Relaxed crystal structures

Be3Zr2O7 (P-421m), relaxed in r2SCAN:
{"group": "P-42_1m", "cell": {"a": 6.944, "c": 4.572}, "sites": [["Zr", "4e", 0.3335, 0.1665, 0.5158], ["Be", "2a", 0, 0, 0], ["Be", "4e", 0.1443, 0.3557, 0.9379], ["O", "2c", 0.5, 0, 0.2077], ["O", "4e", 0.1371, 0.3629, 0.2885], ["O", "8f", 0.0877, 0.1575, 0.7784]]}

Mg3ZrB6O14 (Cm), relaxed in r2SCAN:
{"group": "Cm", "cell": {"a": 9.439, "b": 9.374, "c": 4.439, "beta": 89.73}, "sites": [["Zr", "2a", 0.1565, 0, 0.5058], ["Mg", "2a", 0.8253, 0, 0.5236], ["Mg", "4b", 0.0075, 0.3416, 0.4838], ["B", "4b", 0.2522, 0.249, 0.0022], ["B", "2a", 0.3601, 0, 0.9517], ["B", "2a", 0.642, 0, 0.968], ["B", "4b", -0.0038, 0.1458, 0.0439], ["O", "2a", -0.0158, 0, 0.1825], ["O", "2a", 0.5, 0, 0.8221], ["O", "2a", 0.3505, 0, 0.2691], ["O", "2a", 0.6394, 0, 0.284], ["O", "4b", 0.0044, 0.1428, 0.725], ["O", "4b", 0.2856, 0.1253, 0.8019], ["O", "4b", 0.7123, 0.1278, 0.8241], ["O", "4b", 0.1313, 0.2011, 0.1995], ["O", "4b", 0.8788, 0.2233, 0.1816]]}

Mg2ZrB4O10 (Pc), relaxed in r2SCAN:
{"group": "Pc", "cell": {"a": 4.413, "b": 7.032, "c": 9.142, "beta": 90.27}, "sites": [["Zr", "2a", 0.0008, 0.8486, 0.339], ["Mg", "2a", -0.0009, 0.6781, 0.66], ["Mg", "2a", 0.0047, 0.7248, -0.0048], ["B", "2a", 0.474, 0.0153, 0.0804], ["B", "2a", 0.5327, 0.4761, 0.9222], ["B", "2a", 0.5387, 0.1613, 0.3317], ["B", "2a", 0.4627, 0.3451, 0.6694], ["O", "2a", 0.2464, 0.143, 0.0297], ["O", "2a", 0.7736, 0.3511, 0.966], ["O", "2a", 0.6746, 0.0438, 0.4563], ["O", "2a", 0.3431, 0.4671, 0.5501], ["O", "2a", 0.6817, 0.0798, 0.1987], ["O", "2a", 0.3229, 0.4005, 0.8096], ["O", "2a", 0.3068, 0.8466, 0.1428], ["O", "2a", 0.6786, 0.6485, 0.8508], ["O", "2a", 0.2176, 0.1548, 0.3292], ["O", "2a", 0.7804, 0.3284, 0.675]]}

MgB2O4 (P21/c), relaxed in r2SCAN:
{"group": "P2_1/c", "cell": {"a": 7.024, "b": 7.374, "c": 8.613, "beta": 95.09}, "sites": [["Mg", "4e", 0.5302, 0.2458, 0.8565], ["Mg", "4e", -0.0261, 0.2708, 0.8821], ["B", "4e", 0.2986, 0.3955, 0.1167], ["B", "4e", 0.3188, 0.5987, 0.8835], ["B", "4e", 0.1817, 0.4316, 0.6414], ["B", "4e", 0.2071, 0.561, 0.3636], ["O", "4e", 0.1597, 0.2497, 0.075], ["O", "4e", 0.2311, 0.7538, 0.7979], ["O", "4e", 0.2314, 0.5622, 0.031], ["O", "4e", 0.3127, 0.4373, 0.7844], ["O", "4e", 0.2508, 0.568, 0.5317], ["O", "4e", 0.3264, 0.4337, 0.2858], ["O", "4e", 0.4837, 0.3362, 0.0715], ["O", "4e", -0.0084, 0.4952, 0.6849]]}

MgB2O4 (Pccn), relaxed in r2SCAN:
{"group": "Pccn", "cell": {"a": 7.706, "b": 13.249, "c": 4.963}, "sites": [["Mg", "8e", 0.3854, 0.1528, 0.0193], ["B", "8e", 0.5235, 0.1395, 0.5559], ["B", "8e", 0.7372, 0.0474, 0.2864], ["O", "8e", 0.3767, 0.1933, 0.6017], ["O", "8e", 0.7345, 0.9876, 0.0371], ["O", "8e", 0.5676, 0.104, 0.3077], ["O", "8e", 0.8783, 0.1219, 0.2787]]}

MgB2O4 (C2/c), relaxed in r2SCAN:
{"group": "C2/c", "cell": {"a": 13.403, "b": 7.696, "c": 4.969, "beta": 97.44}, "sites": [["Mg", "8f", 0.9019, 0.1351, 0.0335], ["B", "8f", 0.8896, 0.2728, 0.4939], ["B", "8f", 0.7978, 0.4876, 0.7313], ["O", "8f", 0.9426, 0.1255, 0.4668], ["O", "8f", 0.7382, 0.4846, 0.9597], ["O", "8f", 0.8548, 0.318, 0.73], ["O", "8f", 0.8715, 0.6293, 0.7647]]}
